Relaxed structures: Pm-3m CoGa(111) on P42/nmc ZrO2(100)

5 cells of CoGa(111) on 4 of ZrO2(100), with [1-21] along [010]; the film is strained by +3.8% and +3.5% in the plane and −1.7% along its normal. The learned potential PET-MAD placed the film on the substrate, for up to three pairs of terminations. DFT then relaxed up to 6 Å on each side of the interface, with the rest of the substrate held and the rest of the film rigid, and the same atoms of each slab alone.

The interface (40 Co, 40 Ga, 88 O and 44 Zr atoms), relaxed in r2SCAN+rVV10:
212
Lattice="-7.1917 0 0 -3.5958 -10.4024 0 0 0 44.8" pbc="T T F"
O -8.991 -9.426 6.563
O -5.395 -9.426 6.563
O -8.99 -6.974 6.618
O -5.395 -6.974 6.618
O -5.395 -4.224 6.563
O -1.799 -4.224 6.563
O -5.395 -1.773 6.618
O -1.799 -1.773 6.618
Zr -7.192 -8.295 6.902
Zr -3.596 -8.295 6.902
Zr -7.192 -3.094 6.902
Zr -3.596 -3.094 6.902
Zr -8.989 -5.644 8.168
Zr -5.393 -5.644 8.168
Zr -5.393 -0.442 8.168
Zr -1.797 -0.442 8.168
O -7.19 -9.653 8.422
O -3.594 -9.653 8.422
O -7.19 -4.452 8.422
O -3.594 -4.452 8.422
O -7.193 -7.013 8.455
O -3.597 -7.013 8.455
O -7.193 -1.812 8.455
O -3.597 -1.812 8.455
O -8.992 -6.217 10.232
O -5.396 -6.217 10.232
O -5.396 -1.016 10.232
O -1.8 -1.016 10.232
O -8.989 -8.805 10.386
O -5.393 -8.805 10.386
Zr -7.189 -7.856 10.389
Zr -3.593 -7.856 10.389
O -5.393 -3.604 10.386
O -1.797 -3.604 10.386
Zr -7.189 -2.655 10.389
Zr -3.593 -2.655 10.389
O -7.192 -9.361 12.074
O -3.596 -9.361 12.074
O -7.192 -6.761 12.074
O -3.596 -6.761 12.074
Zr -5.394 -5.201 12.074
Zr -1.798 -5.201 12.074
O -7.192 -4.16 12.074
O -3.596 -4.16 12.074
O -7.192 -1.56 12.074
O -3.596 -1.56 12.074
Zr -5.394 0 12.074
Zr -1.798 0 12.074
O -8.99 -8.843 13.872
O -5.394 -8.843 13.872
Zr -7.192 -7.802 13.872
Zr -3.596 -7.802 13.872
O -8.99 -6.242 13.872
O -5.394 -6.242 13.872
O -5.394 -3.642 13.872
O -1.798 -3.642 13.872
Zr -7.192 -2.601 13.872
Zr -3.596 -2.601 13.872
O -5.394 -1.041 13.872
O -1.798 -1.041 13.872
O -7.192 -9.361 15.67
O -3.596 -9.361 15.67
O -7.192 -6.761 15.67
O -3.596 -6.761 15.67
Zr -5.394 -5.201 15.67
Zr -1.798 -5.201 15.67
O -7.192 -4.16 15.67
O -3.596 -4.16 15.67
O -7.192 -1.56 15.67
O -3.596 -1.56 15.67
Zr -5.394 0 15.67
Zr -1.798 0 15.67
O -8.99 -8.843 17.467
O -5.394 -8.843 17.467
Zr -7.192 -7.802 17.467
Zr -3.596 -7.802 17.467
O -8.99 -6.242 17.467
O -5.394 -6.242 17.467
O -5.394 -3.642 17.467
O -1.798 -3.642 17.467
Zr -7.192 -2.601 17.467
Zr -3.596 -2.601 17.467
O -5.394 -1.041 17.467
O -1.798 -1.041 17.467
O -7.192 -9.361 19.265
O -3.596 -9.361 19.265
O -7.192 -6.761 19.265
O -3.596 -6.761 19.265
Zr -5.394 -5.201 19.265
Zr -1.798 -5.201 19.265
O -7.192 -4.16 19.265
O -3.596 -4.16 19.265
O -7.192 -1.56 19.265
O -3.596 -1.56 19.265
Zr -5.394 0 19.265
Zr -1.798 0 19.265
Zr -3.616 -7.85 21.011
O -5.442 -6.237 21.049
O -1.807 -3.625 21.003
Zr -7.192 -2.65 20.984
Zr -3.585 -2.596 21.032
O -5.375 -1.046 21.039
O -8.996 -8.831 21.054
O -5.399 -8.841 21.057
Zr -7.18 -7.784 21.078
O -8.882 -6.215 21.117
O -5.381 -3.644 21.08
O -1.845 -1.018 21.071
O -3.617 -6.733 22.748
O -7.21 -1.521 22.747
O -7.232 -4.191 22.829
O -7.237 -9.404 22.857
O -3.603 -9.357 22.879
O -3.543 -4.154 22.918
O -3.614 -1.554 22.86
Zr -5.417 -0.098 22.892
O -7.041 -6.799 22.986
Zr -9.003 -5.299 22.983
Zr -5.358 -5.327 22.96
Zr -1.82 -0.094 22.984
Zr -7.186 -2.718 24.373
Zr -3.616 -7.869 24.509
O -5.44 -8.929 24.597
Zr -7.353 -8.054 24.637
O -9.039 -6.59 24.617
O -5.434 -3.829 24.606
Zr -3.635 -2.698 24.569
O -5.457 -1.334 24.627
O -9.031 -9.232 24.73
O -1.761 -1.314 24.678
O -4.992 -6.25 24.78
O -1.784 -3.779 24.766
Co -5.074 -4.875 26.192
Co -5.195 -0.246 26.195
Co -1.609 -2.478 26.384
Co -5.39 -8.726 26.521
Co -8.937 -6.718 26.532
Ga -2.874 -4.625 27.024
Ga -2.938 -0.398 26.984
Ga -6.584 -6.656 27.094
Ga -10.194 -8.748 27.164
Ga -6.51 -2.462 27.179
Co -4.144 -2.506 27.774
Co -7.791 -8.764 27.917
Co -4.192 -6.663 27.949
Co -7.769 -4.539 27.951
Co -0.614 -0.444 27.956
Ga -5.352 -4.579 28.61
Ga -5.361 -0.422 28.629
Ga -1.778 -2.502 28.724
Ga -5.389 -8.742 28.796
Ga -8.972 -6.662 28.798
Co -2.99 -4.561 29.54
Co -2.992 -0.439 29.531
Co -10.171 -8.767 29.578
Co -6.575 -6.633 29.556
Co -6.538 -2.5 29.566
Ga -7.77 -8.748 30.309
Ga -4.177 -6.655 30.319
Ga -7.763 -4.571 30.319
Ga -4.168 -2.5 30.268
Ga -0.575 -0.43 30.321
Co -5.365 -4.568 31.109
Co -1.778 -2.5 31.134
Co -5.365 -0.432 31.112
Co -5.38 -8.742 31.156
Co -8.972 -6.659 31.156
Ga -10.167 -8.742 31.938
Ga -6.572 -6.661 31.938
Ga -2.976 -4.581 31.938
Ga -6.572 -2.5 31.938
Ga -2.976 -0.42 31.938
Co -7.77 -8.742 32.742
Co -4.174 -6.661 32.742
Co -7.77 -4.581 32.742
Co -4.174 -2.5 32.742
Co -0.578 -0.42 32.742
Ga -5.373 -8.742 33.527
Ga -8.969 -6.661 33.527
Ga -5.373 -4.581 33.527
Ga -1.777 -2.5 33.527
Ga -5.373 -0.42 33.527
Co -10.168 -8.743 34.341
Co -6.572 -6.662 34.341
Co -2.976 -4.582 34.341
Co -6.572 -2.501 34.341
Co -2.976 -0.421 34.341
Ga -7.77 -8.742 35.142
Ga -4.175 -6.661 35.142
Ga -7.77 -4.581 35.142
Ga -4.175 -2.5 35.142
Ga -0.579 -0.42 35.142
Co -5.372 -8.743 35.885
Co -8.968 -6.662 35.885
Co -5.372 -4.582 35.885
Co -1.776 -2.501 35.885
Co -5.372 -0.421 35.885
Ga -10.165 -8.74 36.865
Ga -6.569 -6.659 36.865
Ga -2.973 -4.579 36.865
Ga -6.569 -2.498 36.865
Ga -2.973 -0.418 36.865
Co -7.764 -8.739 37.474
Co -4.169 -6.658 37.474
Co -7.764 -4.578 37.474
Co -4.169 -2.497 37.474
Co -0.573 -0.417 37.474
Ga -5.367 -8.738 38.297
Ga -8.963 -6.658 38.297
Ga -5.367 -4.577 38.297
Ga -1.771 -2.497 38.297
Ga -5.367 -0.416 38.297

The strained slab of Pm-3m CoGa(111) alone (40 Co and 40 Ga atoms), relaxed in r2SCAN+rVV10:
80
Lattice="-7.1917 0 0 -3.5958 -10.4024 0 0 0 25.6" pbc="T T F"
Co -5.33 -8.737 6.898
Co -8.926 -6.657 6.898
Co -5.33 -4.576 6.898
Co -1.734 -2.496 6.898
Co -5.33 -0.415 6.898
Ga -10.123 -8.739 7.342
Ga -6.527 -6.658 7.342
Ga -2.931 -4.578 7.342
Ga -6.527 -2.498 7.342
Ga -2.931 -0.417 7.342
Co -7.729 -8.738 8.256
Co -4.133 -6.658 8.256
Co -7.729 -4.577 8.256
Co -4.133 -2.497 8.256
Co -0.537 -0.416 8.256
Ga -5.33 -8.738 9.133
Ga -8.926 -6.658 9.133
Ga -5.33 -4.577 9.133
Ga -1.734 -2.497 9.133
Ga -5.33 -0.416 9.133
Co -10.123 -8.737 9.91
Co -6.527 -6.657 9.91
Co -2.931 -4.576 9.91
Co -6.527 -2.496 9.91
Co -2.931 -0.415 9.91
Ga -7.726 -8.738 10.659
Ga -4.131 -6.658 10.659
Ga -7.726 -4.577 10.659
Ga -4.131 -2.497 10.659
Ga -0.535 -0.416 10.659
Co -5.328 -8.738 11.518
Co -8.924 -6.657 11.518
Co -5.328 -4.577 11.518
Co -1.733 -2.496 11.518
Co -5.328 -0.416 11.518
Ga -10.124 -8.738 12.3
Ga -6.528 -6.657 12.3
Ga -2.933 -4.577 12.3
Ga -6.528 -2.497 12.3
Ga -2.933 -0.416 12.3
Co -7.727 -8.738 13.105
Co -4.131 -6.657 13.105
Co -7.727 -4.577 13.105
Co -4.131 -2.497 13.105
Co -0.535 -0.416 13.105
Ga -5.33 -8.738 13.889
Ga -8.926 -6.657 13.889
Ga -5.33 -4.577 13.889
Ga -1.734 -2.496 13.889
Ga -5.33 -0.416 13.889
Co -10.124 -8.739 14.704
Co -6.529 -6.658 14.704
Co -2.933 -4.578 14.704
Co -6.529 -2.497 14.704
Co -2.933 -0.417 14.704
Ga -7.727 -8.738 15.505
Ga -4.132 -6.657 15.505
Ga -7.727 -4.577 15.505
Ga -4.132 -2.496 15.505
Ga -0.536 -0.416 15.505
Co -5.329 -8.739 16.247
Co -8.925 -6.658 16.247
Co -5.329 -4.578 16.247
Co -1.733 -2.497 16.247
Co -5.329 -0.417 16.247
Ga -10.122 -8.736 17.227
Ga -6.526 -6.655 17.227
Ga -2.93 -4.575 17.227
Ga -6.526 -2.495 17.227
Ga -2.93 -0.414 17.227
Co -7.721 -8.735 17.837
Co -4.126 -6.655 17.837
Co -7.721 -4.574 17.837
Co -4.126 -2.494 17.837
Co -0.53 -0.413 17.837
Ga -5.324 -8.734 18.659
Ga -8.92 -6.654 18.659
Ga -5.324 -4.573 18.659
Ga -1.728 -2.493 18.659
Ga -5.324 -0.412 18.659

The interface (40 Co, 40 Ga, 88 O and 44 Zr atoms), relaxed in r2SCAN+rVV10:
212
Lattice="-7.1917 0 0 -3.5958 -10.4024 0 0 0 44.8" pbc="T T F"
O -8.991 -9.426 6.501
O -5.395 -9.426 6.501
O -5.395 -4.224 6.501
O -1.799 -4.224 6.501
O -8.99 -6.974 6.556
O -5.395 -6.974 6.556
O -5.395 -1.773 6.556
O -1.799 -1.773 6.556
Zr -7.192 -8.295 6.84
Zr -3.596 -8.295 6.84
Zr -7.192 -3.094 6.84
Zr -3.596 -3.094 6.84
Zr -8.989 -5.644 8.106
Zr -5.393 -5.644 8.106
Zr -5.393 -0.442 8.106
Zr -1.797 -0.442 8.106
O -7.19 -9.653 8.36
O -3.594 -9.653 8.36
O -7.193 -7.013 8.393
O -3.597 -7.013 8.393
O -7.19 -4.452 8.36
O -3.594 -4.452 8.36
O -7.193 -1.812 8.393
O -3.597 -1.812 8.393
O -8.992 -6.217 10.17
O -5.396 -6.217 10.17
O -5.396 -1.016 10.17
O -1.8 -1.016 10.17
O -8.989 -8.805 10.324
O -5.393 -8.805 10.324
Zr -7.189 -7.856 10.327
Zr -3.593 -7.856 10.327
O -5.393 -3.604 10.324
O -1.797 -3.604 10.324
Zr -7.189 -2.655 10.327
Zr -3.593 -2.655 10.327
O -7.192 -9.361 12.012
O -3.596 -9.361 12.012
O -7.192 -6.761 12.012
O -3.596 -6.761 12.012
Zr -5.394 -5.201 12.012
Zr -1.798 -5.201 12.012
O -7.192 -4.16 12.012
O -3.596 -4.16 12.012
O -7.192 -1.56 12.012
O -3.596 -1.56 12.012
Zr -5.394 0 12.012
Zr -1.798 0 12.012
O -8.99 -8.843 13.81
O -5.394 -8.843 13.81
Zr -7.192 -7.802 13.81
Zr -3.596 -7.802 13.81
O -8.99 -6.242 13.81
O -5.394 -6.242 13.81
O -5.394 -3.642 13.81
O -1.798 -3.642 13.81
Zr -7.192 -2.601 13.81
Zr -3.596 -2.601 13.81
O -5.394 -1.041 13.81
O -1.798 -1.041 13.81
O -7.192 -9.361 15.608
O -3.596 -9.361 15.608
O -7.192 -6.761 15.608
O -3.596 -6.761 15.608
Zr -5.394 -5.201 15.608
Zr -1.798 -5.201 15.608
O -7.192 -4.16 15.608
O -3.596 -4.16 15.608
O -7.192 -1.56 15.608
O -3.596 -1.56 15.608
Zr -5.394 0 15.608
Zr -1.798 0 15.608
O -8.99 -8.843 17.406
O -5.394 -8.843 17.406
Zr -7.192 -7.802 17.406
Zr -3.596 -7.802 17.406
O -8.99 -6.242 17.406
O -5.394 -6.242 17.406
O -5.394 -3.642 17.406
O -1.798 -3.642 17.406
Zr -7.192 -2.601 17.406
Zr -3.596 -2.601 17.406
O -5.394 -1.041 17.406
O -1.798 -1.041 17.406
O -7.192 -9.361 19.203
O -3.596 -9.361 19.203
O -7.192 -6.761 19.203
O -3.596 -6.761 19.203
Zr -5.394 -5.201 19.203
Zr -1.798 -5.201 19.203
O -7.192 -4.16 19.203
O -3.596 -4.16 19.203
O -7.192 -1.56 19.203
O -3.596 -1.56 19.203
Zr -5.394 0 19.203
Zr -1.798 0 19.203
Zr -7.202 -7.819 20.946
O -5.389 -3.612 20.908
Zr -3.604 -2.627 20.948
O -8.986 -8.836 20.952
O -5.402 -8.838 21.037
Zr -3.588 -7.82 20.976
O -8.992 -6.229 20.974
O -5.397 -6.246 21.029
O -1.811 -3.644 21.027
Zr -7.194 -2.622 20.977
O -5.422 -1.037 21.019
O -1.742 -1.02 20.999
O -7.138 -4.19 22.75
O -3.539 -1.576 22.737
O -7.244 -9.378 22.83
O -3.553 -9.395 22.814
O -7.295 -6.779 22.774
O -3.5 -6.775 22.793
O -3.672 -4.202 22.837
O -7.205 -1.555 22.849
Zr -8.977 -5.282 22.871
Zr -5.426 -5.344 22.919
Zr -5.388 -0.118 22.881
Zr -1.807 -0.082 22.903
Zr -7.205 -7.942 24.436
O -1.76 -3.803 24.416
Zr -3.594 -2.788 24.429
O -5.4 -9.034 24.474
Zr -3.643 -7.925 24.489
O -5.42 -6.564 24.507
Zr -7.269 -2.688 24.512
O -5.21 -1.231 24.609
O -9.023 -9.066 24.729
O -8.967 -6.438 24.689
O -5.474 -3.81 24.659
O -1.892 -1.317 24.663
Ga -5.345 -0.008 26.256
Ga -2.104 -5.768 26.503
Ga -5.531 -3.827 26.65
Ga -2.008 -1.388 26.618
Ga -5.607 -7.817 26.807
Co -3.208 -3.626 27.403
Co -6.831 -1.683 27.401
Co -6.869 -9.89 27.521
Co -3.335 -7.758 27.459
Co -6.873 -5.809 27.54
Ga -4.379 -9.913 27.949
Ga -8.034 -3.702 27.939
Ga -8.119 -7.869 27.986
Ga -4.451 -5.742 28.055
Ga -4.421 -1.649 28.07
Co -9.269 -9.927 28.868
Co -2.064 -5.765 28.957
Co -5.67 -3.694 29.034
Co -2.046 -1.619 29.011
Co -5.679 -7.87 29.127
Ga -6.857 -9.939 29.806
Ga -3.261 -7.854 29.787
Ga -6.864 -5.779 29.815
Ga -3.246 -3.698 29.762
Ga -6.851 -1.602 29.756
Co -4.449 -9.944 30.547
Co -8.047 -3.689 30.543
Co -8.068 -7.857 30.56
Co -4.453 -5.768 30.568
Co -4.455 -1.613 30.56
Ga -9.254 -9.935 31.316
Ga -2.059 -5.768 31.348
Ga -5.652 -7.854 31.419
Ga -5.653 -3.689 31.378
Ga -2.051 -1.615 31.368
Co -6.852 -9.933 32.18
Co -3.256 -7.852 32.18
Co -6.852 -5.772 32.18
Co -3.256 -3.691 32.18
Co -6.852 -1.611 32.18
Ga -4.455 -9.933 32.985
Ga -8.05 -7.852 32.985
Ga -4.455 -5.772 32.985
Ga -8.05 -3.691 32.985
Ga -4.455 -1.611 32.985
Co -9.248 -9.933 33.754
Co -5.652 -7.853 33.754
Co -2.056 -5.772 33.754
Co -5.652 -3.692 33.754
Co -2.056 -1.611 33.754
Ga -6.853 -9.933 34.619
Ga -3.257 -7.853 34.619
Ga -6.853 -5.772 34.619
Ga -3.257 -3.692 34.619
Ga -6.852 -1.611 34.619
Co -4.454 -9.934 35.359
Co -8.049 -7.854 35.359
Co -4.454 -5.773 35.359
Co -8.049 -3.693 35.359
Co -4.453 -1.612 35.359
Ga -9.249 -9.935 36.122
Ga -5.653 -7.854 36.122
Ga -2.057 -5.774 36.122
Ga -5.653 -3.693 36.122
Ga -2.057 -1.613 36.122
Co -6.849 -9.936 37.027
Co -3.254 -7.855 37.027
Co -6.849 -5.775 37.027
Co -3.253 -3.694 37.027
Co -6.849 -1.614 37.027
Ga -4.452 -9.932 37.923
Ga -8.047 -7.852 37.923
Ga -4.452 -5.772 37.923
Ga -8.047 -3.691 37.923
Ga -4.452 -1.611 37.923
Co -9.244 -9.932 38.337
Co -5.648 -7.851 38.337
Co -2.053 -5.771 38.337
Co -5.648 -3.69 38.337
Co -2.053 -1.61 38.337

The strained slab of Pm-3m CoGa(111) alone (40 Co and 40 Ga atoms), relaxed in r2SCAN+rVV10:
80
Lattice="-7.1917 0 0 -3.5958 -10.4024 0 0 0 25.6" pbc="T T F"
Ga -9.217 -9.932 6.899
Ga -5.621 -7.852 6.899
Ga -2.025 -5.771 6.899
Ga -5.621 -3.691 6.899
Ga -2.025 -1.61 6.899
Co -6.815 -9.931 7.781
Co -3.219 -7.85 7.781
Co -6.815 -5.77 7.781
Co -3.219 -3.689 7.781
Co -6.815 -1.609 7.781
Ga -4.42 -9.931 8.31
Ga -8.016 -7.851 8.31
Ga -4.42 -5.771 8.31
Ga -8.016 -3.69 8.31
Ga -4.42 -1.61 8.31
Co -9.215 -9.932 9.337
Co -5.619 -7.851 9.337
Co -2.023 -5.771 9.337
Co -5.619 -3.69 9.337
Co -2.023 -1.61 9.337
Ga -6.818 -9.932 10.098
Ga -3.222 -7.851 10.098
Ga -6.818 -5.771 10.098
Ga -3.222 -3.691 10.098
Ga -6.818 -1.61 10.098
Co -4.422 -9.932 10.885
Co -8.017 -7.852 10.885
Co -4.422 -5.771 10.885
Co -8.017 -3.691 10.885
Co -4.421 -1.61 10.885
Ga -9.217 -9.932 11.696
Ga -5.621 -7.851 11.696
Ga -2.025 -5.771 11.696
Ga -5.621 -3.69 11.696
Ga -2.025 -1.61 11.696
Co -6.821 -9.932 12.503
Co -3.225 -7.851 12.503
Co -6.821 -5.771 12.503
Co -3.225 -3.69 12.503
Co -6.821 -1.61 12.503
Ga -4.423 -9.932 13.307
Ga -8.019 -7.851 13.307
Ga -4.423 -5.771 13.307
Ga -8.019 -3.69 13.307
Ga -4.423 -1.61 13.307
Co -9.217 -9.932 14.077
Co -5.621 -7.852 14.077
Co -2.025 -5.771 14.077
Co -5.621 -3.691 14.077
Co -2.025 -1.61 14.077
Ga -6.821 -9.932 14.941
Ga -3.225 -7.852 14.941
Ga -6.821 -5.771 14.941
Ga -3.225 -3.691 14.941
Ga -6.821 -1.61 14.941
Co -4.422 -9.933 15.682
Co -8.018 -7.853 15.682
Co -4.422 -5.772 15.682
Co -8.018 -3.692 15.682
Co -4.422 -1.611 15.682
Ga -9.218 -9.934 16.445
Ga -5.622 -7.853 16.445
Ga -2.026 -5.772 16.445
Ga -5.622 -3.692 16.445
Ga -2.026 -1.612 16.445
Co -6.818 -9.935 17.35
Co -3.222 -7.854 17.35
Co -6.818 -5.774 17.35
Co -3.222 -3.693 17.35
Co -6.818 -1.613 17.35
Ga -4.42 -9.931 18.246
Ga -8.016 -7.851 18.246
Ga -4.42 -5.771 18.246
Ga -8.016 -3.69 18.246
Ga -4.42 -1.61 18.246
Co -9.213 -9.931 18.66
Co -5.617 -7.85 18.66
Co -2.021 -5.77 18.66
Co -5.617 -3.689 18.66
Co -2.021 -1.609 18.66
